Relaxed structures from a DFT study of interstitial H near the interface of amorphous HfO2 on monolayer MoS2

They can include metastable forms and reference structures, such as a clean host or a free molecule. Learned potentials proposed many of the starting structures, and made any amorphous part.

A periodic cell (H17Hf92Mo32O192S64, charge -1), relaxed in HSE06+D3(BJ):
397
Lattice="12.6898 10.9897 0 -12.6898 10.9897 0 0 0 19.6023" pbc="T T T"
S -3.405 4.098 1.54
S -0.23 4.098 1.544
S -1.82 6.845 1.515
S -5.014 6.859 1.529
S 1.354 6.851 1.538
S 7.675 6.855 1.525
S -9.746 9.616 1.546
S -3.412 9.623 1.546
S -0.221 9.615 1.517
S 2.942 9.617 1.548
S 9.277 9.624 1.546
S -5.011 12.353 1.524
S 7.673 12.352 1.534
S -6.6 15.093 1.542
S -3.404 15.084 1.536
S -0.226 15.088 1.546
S 6.087 15.096 1.545
S -1.818 17.832 1.512
S 1.357 17.842 1.539
S -0.22 20.601 1.516
S 1.348 1.358 1.553
S 2.925 4.102 1.573
S 4.494 6.87 1.573
S -6.596 9.61 1.562
S 6.089 9.611 1.564
S -8.186 12.357 1.555
S -1.812 12.363 1.556
S 1.35 12.351 1.558
S 4.501 12.355 1.56
S 10.87 12.358 1.559
S 2.925 15.092 1.577
S 4.496 17.862 1.575
Mo -1.809 8.683 3.043
Mo -3.42 16.928 3.05
Mo -1.809 19.67 3.041
Mo -0.238 0.434 3.082
Mo -1.822 3.202 3.09
Mo 1.341 3.185 3.102
Mo -6.589 5.943 3.079
Mo -3.421 5.943 3.055
Mo -0.236 5.938 3.067
Mo 2.926 5.938 3.097
Mo 6.099 5.94 3.074
Mo -8.174 8.697 3.1
Mo -5.007 8.686 3.071
Mo 1.35 8.685 3.066
Mo 4.513 8.694 3.101
Mo 7.68 8.682 3.067
Mo -9.765 11.437 3.098
Mo -6.589 11.441 3.083
Mo -3.42 11.448 3.065
Mo -0.235 11.426 3.085
Mo 2.924 11.437 3.103
Mo 6.095 11.439 3.091
Mo 9.264 11.445 3.074
Mo -8.172 14.183 3.097
Mo -5.002 14.183 3.067
Mo -1.822 14.195 3.09
Mo 1.342 14.176 3.109
Mo 4.516 14.182 3.101
Mo 7.684 14.186 3.067
Mo -0.234 16.929 3.067
Mo 2.929 16.93 3.099
Mo 1.353 19.675 3.067
S 1.325 1.344 4.624
S -3.422 4.123 4.608
S -0.242 4.126 4.622
S 2.935 4.107 4.641
S -4.996 6.859 4.604
S -1.839 6.857 4.577
S 1.34 6.859 4.618
S 4.525 6.851 4.628
S 7.695 6.853 4.599
S -9.769 9.6 4.628
S -6.576 9.609 4.631
S -3.402 9.589 4.569
S -0.232 9.579 4.586
S 2.918 9.596 4.63
S 6.112 9.602 4.632
S 9.287 9.578 4.563
S 1.326 12.335 4.633
S 10.844 12.346 4.616
S -8.171 12.351 4.634
S -4.999 12.355 4.603
S -1.842 12.351 4.617
S 4.515 12.35 4.639
S 7.681 12.363 4.615
S -6.574 15.104 4.615
S -3.423 15.113 4.611
S -0.244 15.12 4.625
S 2.938 15.1 4.644
S 6.114 15.106 4.616
S -1.84 17.843 4.578
S 1.342 17.85 4.618
S 4.525 17.848 4.629
S -0.232 20.567 4.587
H 9.032 10.101 6.675
H -3.597 10.257 6.66
H -1.425 7.466 6.906
H -1.356 18.371 6.945
H -5.28 13.544 7.051
H -3.695 3.402 7.154
O -0.76 10.627 7.221
O -10.3 12.993 7.22
O 2.547 13.025 7.209
O -0.685 2.584 7.338
O -0.569 7.527 7.338
O 11.87 10.663 7.259
O 9.126 10.782 7.345
O -0.459 13.538 7.252
O -0.492 18.507 7.343
H 6.218 5.482 7.365
O -3.479 10.891 7.371
O 6.657 6.33 7.515
Hf 10.693 12.177 7.546
H 6.34 16.427 7.465
O 1.488 4.784 7.578
O -5.966 6.321 7.578
O 3.541 6.706 7.601
Hf -1.848 12.237 7.599
H -4.091 13.721 7.599
O 1.662 15.776 7.615
O 3.653 17.64 7.627
O -7.587 14.992 7.734
O -8.425 9.795 7.825
O 4.293 9.813 7.823
O 5.363 14.883 7.778
O -10.83 9.756 7.94
O 8.913 13.787 7.904
O 1.888 9.794 7.981
O -3.183 13.84 8.012
Hf 0.983 2.864 8.338
Hf 3.436 4.851 8.288
O -1.748 5.016 8.334
Hf -9.707 11.473 8.31
Hf 3.096 11.511 8.319
O -7.679 12.074 8.271
O 5.174 12.081 8.259
Hf 1.123 13.872 8.322
Hf 3.646 15.754 8.278
O -1.592 16.079 8.344
Hf -0.067 9.292 8.402
Hf -0.075 20.279 8.405
O -5.148 9.028 8.464
O 7.544 8.991 8.47
Hf 0.019 5.843 8.563
Hf -9.446 8.228 8.646
Hf -6.443 13.642 8.569
Hf 0.17 16.835 8.581
Hf 3.209 8.274 8.655
Hf 6.59 13.578 8.661
Hf -6.75 10.242 8.846
Hf 5.962 10.222 8.852
O 1.251 7.527 9.072
O 1.296 18.534 9.094
Hf 7.184 7.058 9.212
O 0.987 1.124 9.304
Hf -5.499 7.117 9.269
O -5.261 11.675 9.252
O 7.491 11.656 9.258
O 1.084 12.135 9.295
O -2.019 8.828 9.391
Hf -3.592 10.109 9.384
Hf 9.084 10.052 9.406
O 10.446 11.697 9.443
O -3.616 17.408 9.389
O -2.006 19.818 9.38
O -3.625 6.426 9.46
O -2.116 11.637 9.487
O -5.202 15.275 9.47
Hf -3.054 15.37 9.485
O 2.894 3.26 9.578
Hf -3.109 4.406 9.633
O -7.409 8.108 9.583
O 5.277 8.098 9.57
O 3.03 14.217 9.57
O 7.472 15.349 9.576
O 0.498 4.284 9.868
O 0.634 15.253 9.911
O 3.634 5.597 10.179
O 3.679 16.578 10.159
O -9.588 11.163 10.322
O 3.167 11.16 10.325
O 0.419 9.731 10.358
O 0.408 20.71 10.355
O -0.52 6.561 10.456
O 5.943 13.522 10.528
O -1.563 14.182 10.546
O -0.48 17.543 10.457
O -1.605 3.193 10.598
O -6.794 13.539 10.577
O 3.046 8.301 10.776
O 8.442 8.532 10.839
O -4.266 8.562 10.837
O -6.964 10.588 10.77
O 5.78 10.571 10.785
O 3.052 19.296 10.78
Hf -2.497 7.365 10.931
Hf -2.489 18.31 10.909
O 6.483 6.187 11.002
O 8.541 13.624 11.037
O -6.213 6.229 11.068
O -4.142 13.641 11.085
Hf 0.85 7.966 11.174
Hf -11.551 11.519 11.198
Hf 1.159 11.522 11.184
Hf 0.861 18.955 11.193
Hf 4.624 6.973 11.29
O -3.816 10.948 11.295
O 8.862 10.921 11.314
Hf -2.391 12.574 11.313
Hf 10.288 12.552 11.326
O -2.432 16.322 11.342
Hf 4.606 17.969 11.315
O -2.443 5.35 11.383
Hf -5.609 12.072 11.376
Hf 7.091 12.054 11.433
Hf 2.909 15.007 11.432
Hf 2.957 3.997 11.461
Hf -5.811 15.129 11.496
Hf -0.505 4.682 11.636
Hf 6.82 15.151 11.556
Hf -0.502 15.664 11.606
Hf -8.687 10.196 11.855
Hf 4.028 10.186 11.859
O 1.499 5.392 11.973
O 1.497 16.439 11.977
O 1.784 2.306 12.096
O -1.066 8.279 12.119
O 1.791 13.305 12.084
O -1.078 19.251 12.111
O -0.664 0.771 12.208
O -0.636 11.78 12.206
O 4.896 4.297 12.273
O 4.863 15.271 12.269
O -7.479 8.615 12.488
O 5.239 8.595 12.478
O -10.658 10.24 12.49
O 2.061 10.25 12.483
Hf -4.425 9.326 12.747
Hf 8.261 9.301 12.752
O -4.517 4.694 13.033
O -3.42 7.417 12.981
O 1.502 7.885 13.024
O 6.847 13.431 13.045
O -4.508 15.685 13.032
O -3.421 18.39 12.98
O 1.503 18.882 13.047
O 3.757 6.565 13.136
O -5.582 10.884 13.133
O -8.193 11.604 13.074
O 4.544 11.609 13.051
O -5.843 13.423 13.054
O 7.137 10.885 13.183
O 3.762 17.551 13.164
O -2.861 12.691 13.307
O 9.8 12.689 13.305
O -0.384 3.591 13.369
O -0.376 14.599 13.355
O -2.734 9.848 13.519
O 9.946 9.841 13.524
O -0.496 6.165 13.646
O 2.801 4.023 13.68
O 2.777 15.03 13.671
O -0.493 17.171 13.682
Hf 1.796 6.08 13.977
Hf -1.634 7.961 14.045
Hf 1.773 17.072 13.993
Hf -1.643 18.949 14.039
Hf 1.322 2.607 14.136
Hf -1.496 11.359 14.126
Hf 11.176 11.355 14.139
Hf 1.318 13.602 14.127
O -6.667 5.985 14.2
O 6.03 5.982 14.194
Hf -7.655 7.783 14.334
Hf 5.031 7.761 14.328
Hf -4.15 14.016 14.257
Hf 8.539 14.028 14.278
Hf 4.66 4.482 14.423
Hf -4.629 6.31 14.394
O -5.495 8.338 14.385
O 7.194 8.332 14.393
Hf 1.606 9.458 14.373
Hf -6.787 11.899 14.413
Hf 5.902 11.9 14.44
Hf 4.63 15.493 14.435
Hf -4.626 17.284 14.392
Hf 1.595 20.449 14.392
O -0.427 9.595 14.528
O -0.441 20.59 14.531
O -10.995 11.533 14.67
O 1.7 11.535 14.658
O -9.141 9.104 14.844
O 3.565 9.114 14.823
O -2.681 6.2 15.126
O -7.889 13.51 15.129
O 4.796 13.521 15.124
O -2.678 17.199 15.138
Hf -1.111 4.799 15.163
Hf -1.12 15.789 15.179
O -0.243 1.771 15.342
O 0.948 4.568 15.308
O -0.238 12.764 15.335
O 0.936 15.554 15.319
O -2.497 3.296 15.447
O 1.368 7.541 15.366
O -2.497 14.283 15.448
O 1.342 18.535 15.389
O -4.864 4.559 15.508
O 3.451 5.836 15.461
O -5.151 12.788 15.526
O 7.531 12.803 15.534
O -4.86 15.536 15.506
O 3.418 16.815 15.485
O -6.97 10.307 15.637
O 5.716 10.322 15.662
O -2.487 11.535 15.805
O 10.19 11.544 15.814
O -2.719 8.724 15.873
O 9.957 8.732 15.883
O 2.267 2.596 16.099
O 2.268 13.591 16.093
O -0.686 6.539 16.425
O -7.448 7.825 16.367
O 5.25 7.827 16.356
O -4.835 6.967 16.476
O 7.854 6.956 16.48
O -0.695 17.508 16.477
Hf -5.624 8.93 16.573
Hf 7.077 8.92 16.576
O -11.047 9.685 16.65
O 1.657 9.683 16.63
O -7.389 15.513 16.59
O 5.292 15.523 16.591
Hf -11.404 11.72 16.712
Hf 1.292 11.719 16.7
Hf -8.801 9.517 16.846
Hf 3.901 9.521 16.835
Hf -1.456 2.101 17.028
Hf -1.453 13.082 17.021
O -0.842 4.087 17.144
Hf -2.493 7.133 17.107
Hf -8.446 13.454 17.082
Hf 4.239 13.46 17.082
Hf -2.505 18.125 17.116
Hf 0.844 7.731 17.235
O -4.599 10.533 17.162
O 8.084 10.542 17.167
O -0.845 15.062 17.155
Hf 1.235 3.99 17.278
Hf -5.481 5.095 17.321
Hf -2.41 10.199 17.341
O -9.345 11.53 17.29
O 3.349 11.532 17.282
Hf 1.231 14.977 17.284
Hf -5.476 16.073 17.32
Hf 0.829 18.717 17.257
Hf 3.814 5.99 17.431
Hf 10.269 10.202 17.351
O -0.602 11.126 17.4
O 12.076 11.135 17.41
Hf 3.803 16.98 17.447
Hf -4.929 12.556 17.489
Hf 7.755 12.562 17.5
O 1.647 5.925 17.839
O 3.071 7.92 17.787
O 3.062 18.911 17.803
O -1.043 8.47 17.924
O -6.878 12.565 17.902
O 5.807 12.578 17.907
O 1.644 16.911 17.858
O -1.064 19.474 17.933
O 0.558 2.225 18.004
O 3.259 4.003 18.03
O 0.566 13.205 18
O 3.256 14.988 18.039
O -7.046 9.497 18.128
O 5.651 9.471 18.133
O -4.86 14.435 18.131
O 7.822 14.447 18.132
O -3.509 5.674 18.214
O -2.934 12.274 18.178
O 9.749 12.29 18.186
O -3.511 16.66 18.222
O -3.669 8.534 18.264
O 8.987 8.534 18.262
O -7.017 6.093 18.517
O 5.675 6.092 18.51
H 5.835 10.347 18.492
H -6.869 10.385 18.465
H -3.142 4.886 18.619
H -3.139 15.874 18.627
H -6.855 6.861 19.068
H 5.836 6.867 19.051
H -3.759 8.419 19.21
H 8.875 8.412 19.205
